Relaxed structures from a DFT study of F on O's site in a stack of amorphous SiO2 between Ru(0001) electrodes with 1.1 more O per nm²

They can include metastable forms and reference structures, such as a clean host or a free molecule. Learned potentials proposed many of the starting structures, and made any amorphous part.

A periodic cell (O74Ru75Si36), relaxed in r2SCAN:
185
Lattice="9.7515 0 0 0.3751 9.7442 0 0.5397 -0.2174 29.5115" pbc="T T T"
Ru 9.446 0.49 0.045
Ru 7.556 2.5 0.03
Ru 3.08 3.81 0.014
Ru 5.703 4.438 0.033
Ru 1.24 5.746 0.033
Ru 3.777 6.33 0.006
Ru 6.455 6.997 0.046
Ru 4.58 8.916 0.04
Ru 9.083 7.683 0.052
Ru 1.942 8.361 0.081
Ru 7.206 9.601 0.057
Ru 6.436 1.407 2.048
Ru 1.939 2.705 2.038
Ru 1.186 0.116 2.093
Ru 3.81 0.752 2.055
Ru 9.074 2.044 2.078
Ru 4.564 3.342 2.052
Ru 7.19 4 2.071
Ru 9.818 4.641 2.077
Ru 2.696 5.29 2.101
Ru 5.322 5.946 2.066
Ru 7.934 6.598 2.079
Ru 0.783 7.224 2.115
Ru 3.459 7.883 2.105
Ru 6.079 8.54 2.096
Ru 8.705 9.192 2.092
Ru 9.447 0.546 4.223
Ru 2.336 1.197 4.217
Ru 4.955 1.834 4.21
Ru 7.572 2.482 4.226
Ru 0.453 3.134 4.23
Ru 3.077 3.776 4.222
Ru 5.701 4.431 4.225
Ru 8.332 5.081 4.221
Ru 1.2 5.721 4.226
Ru 3.836 6.379 4.226
Ru 6.451 7.024 4.239
Ru 9.08 7.679 4.242
Ru 1.948 8.328 4.222
Ru 4.58 8.989 4.221
Ru 7.199 9.636 4.23
Ru 1.203 0.1 6.359
Ru 3.826 0.751 6.366
Ru 6.447 1.402 6.393
Ru 9.079 2.052 6.367
Ru 1.947 2.699 6.369
Ru 4.578 3.346 6.378
Ru 7.198 4 6.366
Ru 9.822 4.647 6.373
Ru 2.702 5.299 6.383
Ru 5.316 5.943 6.371
Ru 7.958 6.578 6.36
Ru 0.843 7.248 6.358
Ru 3.448 7.901 6.367
Ru 6.065 8.547 6.366
Ru 8.711 9.203 6.359
Ru 9.47 0.567 8.413
Ru 2.329 1.195 8.427
Ru 4.946 1.85 8.423
Ru 7.565 2.462 8.42
Ru 0.483 3.122 8.423
Ru 3.066 3.785 8.424
Ru 5.674 4.404 8.425
Ru 8.312 5.051 8.446
Ru 1.25 5.732 8.424
Ru 3.813 6.389 8.425
Ru 6.486 7.075 8.423
Ru 9.057 7.715 8.401
Ru 1.966 8.343 8.425
Ru 4.538 8.98 8.425
Ru 7.214 9.649 8.427
O 7.796 7.793 10.081
O 8.108 5.161 10.42
Si 8.086 6.586 11.165
O 9.541 6.843 11.872
O 6.859 6.654 12.223
O 5.518 8.91 12.639
O 2.695 0.546 12.875
O 4.293 6.52 12.995
Si 5.698 7.335 13.089
O 1.822 5.617 13.161
Si 0.706 6.817 13.194
O 1.524 8.196 13.395
Si 4.208 0.203 13.464
O 4.96 1.575 13.896
Si 3.3 5.574 13.868
O 4.034 4.124 13.999
Si 2.391 9.347 14.072
O 9.415 6.767 14.435
O 6.178 7.273 14.619
O 0.422 2.72 14.736
O 3.902 9.012 14.666
Si 4.379 2.782 14.847
O 7.97 4.439 14.753
O 1.194 0.353 15.246
O 2.993 2.249 15.449
O 2.982 6.132 15.363
Si 8.689 5.79 15.464
Si 9.044 3.509 15.567
Si 1.464 1.892 15.687
O 5.398 3.017 16.088
O 9.771 4.846 16.239
Si 6.274 7.222 16.213
O 7.719 6.546 16.492
O 8.502 2.517 16.754
Si 3.456 6.523 16.843
O 6.271 8.718 16.799
O 5.083 6.344 16.885
O 1.197 2.299 17.244
O 3.126 8.072 17.207
Si 5.629 2.723 17.674
O 6.302 1.271 17.956
Si 9.545 2.577 18.04
O 2.679 5.671 17.999
Si 6.205 9.501 18.206
O 4.186 2.812 18.405
O 6.585 3.815 18.359
O 9.199 4.008 18.742
Si 3.409 8.642 18.7
O 4.691 9.598 18.751
O 2.144 9.51 19.126
O 9.585 1.502 19.253
Si 7.724 4.434 19.304
O 7.403 6.013 19.322
O 7.062 8.686 19.296
Si 2.818 5.975 19.61
O 3.704 7.35 19.666
Si 3.643 3.053 19.903
Si 1.198 0.991 19.997
O 2.259 2.225 20.111
Si 7.554 7.403 20.126
O 3.44 4.628 20.217
O 9.12 7.616 20.387
O 1.546 6.317 20.532
O 7.708 3.834 20.812
O 4.804 2.645 20.971
O 0.838 0.368 21.426
Si 10.059 6.816 21.424
O 6.788 7.23 21.55
O 9.368 5.493 22.055
Si 8.487 4.142 22.188
O 3.601 1.023 22.483
Si 4.666 2.241 22.52
O 10.278 7.867 22.638
O 9.409 2.896 22.691
Si 1.286 9.295 22.81
Si 6.703 7.863 23.032
O 7.759 9.124 23.092
O 5.994 1.62 23.19
O 5.228 8.484 23.232
O 7.344 4.338 23.305
O 2.706 8.714 23.299
O 4.153 3.489 23.427
Si 4.052 9.527 23.517
O 0.544 0.689 23.923
Si 6.949 0.631 24.04
Si 9.517 2.101 24.113
O 6.945 6.747 24.185
O 8.067 1.612 24.634
Si 7.063 5.19 24.639
Si 4.201 4.115 24.921
O 3.79 0.509 24.96
O 3.256 5.401 25.089
O 10.112 3.113 25.237
O 6.281 -0.172 25.265
O 5.703 4.591 25.288
O 8.238 4.968 25.718
O 3.63 2.979 25.965
Si 9.635 4.329 26.245
O 0.939 5.566 26.214
Si 3.814 1.422 26.281
O 2.711 7.666 26.312
Si 2.48 6.04 26.369
Si 6.336 9.541 26.834
O 5.265 1.296 27.079
O 2.721 0.606 27.202
O 5.046 8.557 27.232
Si 3.334 8.657 27.473
O 7.684 9.202 27.582
O 9.473 3.735 27.752
O 3.052 5.458 27.789
Ru 2.812 0.972 29.507
Ru 5.458 1.643 29.487
Ru 0.933 2.938 29.506
Ru 8.867 4.839 29.504

A periodic cell (FO73Ru75Si36, net moment 1.5 μB), relaxed in HSE06:
185
Lattice="9.7515 0 0 0.3751 9.7442 0 0.5397 -0.2174 29.5115" pbc="T T T"
Ru 2.273 1.178 0.031
Ru 4.923 1.849 0.018
Ru 0.394 3.165 0.041
Ru 8.332 5.021 0.038
Ru 3.745 6.316 0.045
Ru 9.458 0.483 0.075
Ru 7.557 2.5 0.075
Ru 3.082 3.807 0.067
Ru 5.7 4.432 0.072
Ru 1.256 5.727 0.073
Ru 6.473 7.004 0.079
Ru 9.064 7.682 0.078
Ru 1.957 8.346 0.132
Ru 4.581 8.907 0.067
Ru 7.204 9.592 0.086
Ru 1.181 0.112 2.116
Ru 3.812 0.734 2.065
Ru 6.437 1.399 2.058
Ru 9.072 2.031 2.094
Ru 1.935 2.697 2.053
Ru 4.566 3.338 2.066
Ru 7.18 3.993 2.085
Ru 9.813 4.635 2.086
Ru 2.693 5.281 2.111
Ru 5.318 5.935 2.077
Ru 7.938 6.583 2.087
Ru 0.777 7.214 2.13
Ru 3.468 7.876 2.123
Ru 6.076 8.534 2.101
Ru 8.706 9.181 2.097
Ru 9.443 0.54 4.21
Ru 2.341 1.193 4.202
Ru 4.957 1.826 4.196
Ru 7.572 2.472 4.219
Ru 0.451 3.125 4.219
Ru 3.072 3.771 4.214
Ru 5.698 4.427 4.215
Ru 8.33 5.072 4.22
Ru 1.195 5.716 4.215
Ru 3.837 6.364 4.213
Ru 6.449 7.018 4.222
Ru 9.086 7.664 4.229
Ru 1.942 8.312 4.207
Ru 4.585 8.982 4.206
Ru 7.196 9.633 4.215
Ru 1.202 0.091 6.306
Ru 3.828 0.738 6.313
Ru 9.076 2.047 6.321
Ru 1.936 2.692 6.318
Ru 4.579 3.338 6.336
Ru 7.197 3.987 6.328
Ru 9.813 4.637 6.343
Ru 2.7 5.296 6.343
Ru 5.318 5.938 6.339
Ru 7.958 6.568 6.318
Ru 0.84 7.244 6.324
Ru 3.447 7.898 6.315
Ru 6.055 8.543 6.311
Ru 8.714 9.197 6.314
Ru 6.441 1.404 6.359
Ru 9.481 0.536 8.346
Ru 9.031 7.711 8.332
Ru 7.221 9.63 8.346
Ru 2.337 1.191 8.351
Ru 4.948 1.849 8.36
Ru 7.572 2.461 8.371
Ru 0.494 3.128 8.361
Ru 3.056 3.784 8.353
Ru 5.658 4.403 8.37
Ru 8.31 5.045 8.403
Ru 1.256 5.711 8.358
Ru 3.804 6.357 8.359
Ru 6.514 7.076 8.35
Ru 1.969 8.341 8.364
Ru 4.533 8.969 8.362
O 7.801 7.798 10.034
O 8.14 5.146 10.409
Si 8.11 6.586 11.075
O 9.549 6.869 11.847
O 6.91 6.693 12.201
O 5.511 8.959 12.596
O 2.67 0.578 12.871
O 4.343 6.559 12.992
Si 5.744 7.384 13.011
O 1.86 5.651 13.141
Si 0.711 6.826 13.138
Si 4.188 0.222 13.418
O 1.51 8.207 13.417
Si 3.331 5.624 13.828
O 4.927 1.593 13.906
O 4.07 4.174 14.001
Si 2.382 9.365 14.053
O 9.444 6.715 14.408
O 6.212 7.395 14.567
O 3.899 9.044 14.64
O 10.066 2.673 14.729
Si 4.322 2.805 14.8
O 7.9 4.429 14.78
O 1.207 0.363 15.253
O 3.028 6.161 15.344
O 2.925 2.343 15.419
Si 8.688 5.774 15.424
Si 8.967 3.484 15.569
Si 1.413 1.91 15.658
O 5.333 2.984 16.112
Si 6.325 7.294 16.134
O 9.728 4.805 16.226
O 7.73 6.568 16.445
O 8.439 2.512 16.793
Si 3.469 6.6 16.806
O 6.414 8.801 16.77
O 5.107 6.509 16.868
O 1.156 2.333 17.217
O 3.061 8.126 17.189
Si 5.511 2.893 17.683
F 6.255 1.272 17.999
Si 9.531 2.622 18.038
O 2.756 5.714 17.978
Si 6.182 9.38 18.221
O 6.581 3.779 18.409
O 4.16 2.787 18.492
O 4.309 -0.113 18.645
O 9.169 4.055 18.728
Si 3.356 8.701 18.669
O 1.787 -0.109 19.11
O 9.571 1.563 19.262
Si 7.724 4.458 19.356
O 7.324 6.019 19.354
O 7.035 8.695 19.352
Si 2.836 6.034 19.589
O 3.692 7.433 19.637
Si 1.173 1.06 20.035
Si 3.613 3.105 20.008
O 2.21 2.316 20.158
O 3.475 4.698 20.203
Si 7.53 7.385 20.2
O 9.101 7.588 20.362
O 1.548 6.364 20.476
O 7.721 3.837 20.834
O 4.77 2.679 21.041
O 0.825 0.379 21.423
Si 10.069 6.823 21.412
O 6.776 7.256 21.606
O 9.405 5.48 22.005
Si 8.497 4.155 22.228
O 3.599 1.023 22.503
Si 4.649 2.249 22.605
O 10.274 7.89 22.598
O 9.395 2.904 22.718
Si 1.272 9.318 22.828
Si 6.672 7.888 23.112
O 7.731 9.139 23.137
O 5.992 1.626 23.219
O 5.191 8.493 23.249
O 7.349 4.408 23.303
O 2.687 8.739 23.303
O 4.131 3.498 23.479
Si 4.031 9.546 23.575
O 0.512 0.705 23.918
Si 6.925 0.638 24.111
Si 9.501 2.121 24.162
O 6.914 6.759 24.23
O 8.053 1.627 24.661
Si 7.062 5.202 24.686
O 3.768 0.553 24.983
Si 4.193 4.123 24.991
O 3.283 5.425 25.132
O 10.108 3.136 25.25
O 6.247 -0.17 25.307
O 5.718 4.564 25.301
O 8.26 4.985 25.714
O 3.625 2.977 26.003
O 0.954 5.594 26.175
Si 9.658 4.362 26.283
O 2.728 7.69 26.33
Si 3.806 1.423 26.352
Si 2.487 6.071 26.415
Si 5.956 -0.198 26.91
O 5.268 1.309 27.103
O 2.713 0.602 27.241
O 5.038 8.571 27.279
Si 3.319 8.65 27.548
O 7.701 9.215 27.596
O 9.5 3.773 27.766
O 3.038 5.471 27.814

A periodic cell (FO73Ru75Si36, net moment 0.8 μB), relaxed in HSE06:
185
Lattice="9.7515 0 0 0.3751 9.7442 0 0.5397 -0.2174 29.5115" pbc="T T T"
Ru 2.274 1.137 0.028
Ru 4.914 1.816 0.006
Ru 0.388 3.136 0.047
Ru 8.337 4.993 0.047
Ru 9.458 0.451 0.074
Ru 7.574 2.485 0.067
Ru 3.078 3.796 0.058
Ru 5.703 4.405 0.068
Ru 1.257 5.701 0.081
Ru 3.747 6.295 0.056
Ru 6.479 6.982 0.078
Ru 9.068 7.655 0.08
Ru 1.96 8.316 0.141
Ru 4.577 8.877 0.071
Ru 7.2 9.565 0.085
Ru 6.437 1.377 2.048
Ru 1.944 2.67 2.049
Ru 1.185 0.087 2.116
Ru 3.818 0.711 2.059
Ru 9.079 2.006 2.095
Ru 4.571 3.311 2.058
Ru 7.183 3.969 2.086
Ru 9.817 4.61 2.091
Ru 2.697 5.255 2.116
Ru 5.325 5.91 2.079
Ru 7.942 6.559 2.092
Ru 0.779 7.19 2.135
Ru 3.471 7.851 2.125
Ru 6.082 8.509 2.1
Ru 8.707 9.16 2.096
Ru 9.449 0.52 4.209
Ru 2.347 1.17 4.2
Ru 4.962 1.804 4.192
Ru 7.576 2.448 4.217
Ru 0.457 3.102 4.219
Ru 3.08 3.747 4.211
Ru 5.701 4.404 4.215
Ru 8.333 5.049 4.223
Ru 1.201 5.694 4.216
Ru 3.845 6.34 4.214
Ru 6.451 6.996 4.222
Ru 9.091 7.642 4.229
Ru 1.947 8.293 4.209
Ru 4.591 8.962 4.204
Ru 7.199 9.613 4.215
Ru 1.207 0.069 6.311
Ru 3.837 0.717 6.316
Ru 9.081 2.028 6.323
Ru 1.942 2.674 6.317
Ru 4.582 3.316 6.341
Ru 7.205 3.965 6.335
Ru 9.815 4.615 6.348
Ru 2.705 5.271 6.347
Ru 5.323 5.915 6.341
Ru 7.964 6.544 6.316
Ru 0.848 7.22 6.323
Ru 3.454 7.878 6.322
Ru 6.06 8.526 6.315
Ru 8.719 9.18 6.311
Ru 6.445 1.382 6.363
Ru 9.489 0.517 8.343
Ru 2.337 1.167 8.349
Ru 6.517 7.065 8.342
Ru 9.039 7.699 8.318
Ru 4.953 1.831 8.362
Ru 7.582 2.444 8.376
Ru 0.493 3.111 8.365
Ru 3.063 3.766 8.355
Ru 5.66 4.378 8.373
Ru 8.313 5.041 8.432
Ru 1.256 5.689 8.361
Ru 3.807 6.336 8.356
Ru 1.977 8.322 8.36
Ru 4.535 8.949 8.364
Ru 7.238 9.593 8.357
O 7.794 7.881 9.98
O 8.087 5.28 10.391
Si 8.102 6.714 11.107
O 9.564 6.976 11.8
O 6.925 6.88 12.21
O 5.571 9.156 12.585
O 2.714 0.713 12.776
O 4.404 6.766 13.008
O 1.919 5.835 13.054
Si 0.741 6.963 13.11
Si 5.792 7.602 13.077
O 1.508 8.372 13.3
Si 4.219 0.412 13.403
O 4.047 4.329 13.839
Si 3.371 5.8 13.795
O 4.934 1.787 13.881
Si 2.4 9.511 13.96
O 9.502 6.798 14.378
O 10.03 2.797 14.645
O 6.308 7.662 14.601
O 3.905 9.201 14.578
O 7.914 4.567 14.745
Si 4.296 3.021 14.752
O 1.192 0.489 15.136
O 2.872 2.506 15.267
O 3.061 6.309 15.309
Si 8.734 5.872 15.423
Si 8.94 3.57 15.537
Si 1.389 2.034 15.564
O 5.194 3.382 16.056
O 9.732 4.866 16.223
Si 6.419 7.473 16.183
O 7.816 6.706 16.433
O 8.424 2.531 16.694
O 5.193 6.603 16.788
Si 3.566 6.713 16.776
O 6.532 8.907 16.921
O 1.134 2.374 17.135
O 3.208 8.243 17.184
Si 5.374 2.768 17.572
O 2.839 5.812 17.924
Si 9.494 2.57 17.964
O 4.001 2.961 18.424
Si 6.318 9.365 18.446
O 6.509 3.503 18.462
O 4.41 0.028 18.708
O 9.092 3.952 18.719
Si 3.492 8.803 18.679
F 6.937 0.774 18.828
O 1.88 -0.057 19.112
O 9.602 1.499 19.172
Si 7.629 4.163 19.399
O 7.173 5.689 19.526
Si 2.851 6.12 19.534
O 6.586 8.183 19.467
O 3.722 7.501 19.647
Si 1.191 1.084 19.997
Si 3.548 3.189 19.953
O 2.156 2.381 20.198
O 3.402 4.78 20.234
O 1.485 6.469 20.303
Si 7.341 7.073 20.302
O 8.896 7.449 20.354
O 7.782 3.562 20.899
O 4.697 2.709 21.005
Si 10.013 6.772 21.293
O 0.818 0.386 21.391
O 6.745 6.959 21.799
O 9.482 5.372 21.921
Si 8.577 4.06 22.213
O 3.63 0.932 22.483
Si 4.645 2.189 22.525
O 10.249 7.841 22.487
Si 1.259 9.252 22.74
O 9.505 2.866 22.794
O 5.999 1.562 23.147
Si 6.649 7.74 23.204
O 7.693 9.008 23.171
O 7.462 4.382 23.326
O 5.177 8.38 23.35
O 2.67 8.667 23.25
O 4.133 3.392 23.488
Si 4.015 9.458 23.548
O 0.498 0.577 23.91
Si 6.909 0.573 24.051
Si 9.523 2.002 24.168
O 6.906 6.682 24.408
O 8.044 1.546 24.619
Si 7.108 5.098 24.718
O 3.711 0.458 24.989
Si 4.233 4.017 24.976
O 3.355 5.343 25.174
O 6.222 -0.159 25.31
O 10.114 2.947 25.35
O 5.767 4.403 25.306
O 8.282 4.853 25.789
O 3.614 2.908 26.016
O 1.005 5.416 26.243
Si 3.778 1.349 26.327
Si 9.674 4.206 26.314
Si 2.522 5.951 26.431
O 2.716 7.58 26.374
Si 6.317 9.51 26.888
O 5.223 1.248 27.143
O 2.702 0.534 27.265
O 5.037 8.515 27.302
Si 3.32 8.584 27.534
O 7.67 9.167 27.615
O 9.491 3.658 27.834
O 3.077 5.39 27.866
